Relaxed structures: Pm-3m FeCo(110) on Pn-3m SiC2N4(110)

6 cells of FeCo(110) on 1 of SiC2N4(110), with [1-12] along [001]; the film is strained by −4.2% and −4.2% in the plane and +4.6% along its normal. The learned potential PET-MAD placed the film on the substrate, for up to three pairs of terminations. DFT then relaxed up to 6 Å on each side of the interface, with the rest of the substrate held and the rest of the film rigid, and the same atoms of each slab alone.

The strained slab of Pm-3m FeCo(110) alone (36 Co and 36 Fe atoms), relaxed in r2SCAN+rVV10:
72
Lattice="6.6394 0 0 0 9.3895 0 0 0 24" pbc="T T F"
Fe 3.28 1.403 6.868
Fe 5.493 2.968 6.868
Fe 1.067 4.533 6.868
Fe 3.28 6.098 6.868
Fe 5.493 7.663 6.868
Fe 1.067 9.228 6.868
Co 5.493 0.621 7.025
Co 1.067 2.186 7.025
Co 3.28 3.75 7.025
Co 5.493 5.315 7.025
Co 1.067 6.88 7.025
Co 3.28 8.445 7.025
Co 2.174 0.621 8.96
Fe 6.6 1.403 8.957
Co 4.387 2.186 8.96
Fe 2.174 2.968 8.957
Co 6.6 3.75 8.96
Fe 4.387 4.533 8.957
Co 2.174 5.315 8.96
Fe 6.6 6.098 8.957
Co 4.387 6.88 8.96
Fe 2.174 7.663 8.957
Co 6.6 8.445 8.96
Fe 4.387 9.227 8.957
Co 5.493 0.621 11.008
Fe 3.28 1.403 11.002
Co 1.067 2.185 11.008
Fe 5.493 2.968 11.002
Co 3.28 3.75 11.008
Fe 1.067 4.533 11.002
Co 5.493 5.315 11.008
Fe 3.28 6.098 11.002
Co 1.067 6.88 11.008
Fe 5.493 7.663 11.002
Co 3.28 8.445 11.008
Fe 1.067 9.227 11.002
Co 2.174 0.621 13.045
Fe 6.6 1.403 13.045
Co 4.387 2.185 13.045
Fe 2.174 2.968 13.045
Co 6.6 3.75 13.045
Fe 4.387 4.533 13.045
Co 2.174 5.315 13.045
Fe 6.6 6.098 13.045
Co 4.387 6.88 13.045
Fe 2.174 7.663 13.045
Co 6.6 8.445 13.045
Fe 4.387 9.227 13.045
Co 5.493 0.621 15.136
Fe 3.28 1.403 15.136
Co 1.067 2.185 15.136
Fe 5.493 2.968 15.136
Co 3.28 3.75 15.136
Fe 1.067 4.533 15.136
Co 5.493 5.315 15.136
Fe 3.28 6.098 15.136
Co 1.067 6.88 15.136
Fe 5.493 7.663 15.136
Co 3.28 8.445 15.136
Fe 1.067 9.227 15.136
Co 2.174 0.621 17.227
Fe 6.6 1.403 17.227
Co 4.387 2.185 17.227
Fe 2.174 2.968 17.227
Co 6.6 3.75 17.227
Fe 4.387 4.533 17.227
Co 2.174 5.315 17.227
Fe 6.6 6.098 17.227
Co 4.387 6.88 17.227
Fe 2.174 7.663 17.227
Co 6.6 8.445 17.227
Fe 4.387 9.227 17.227
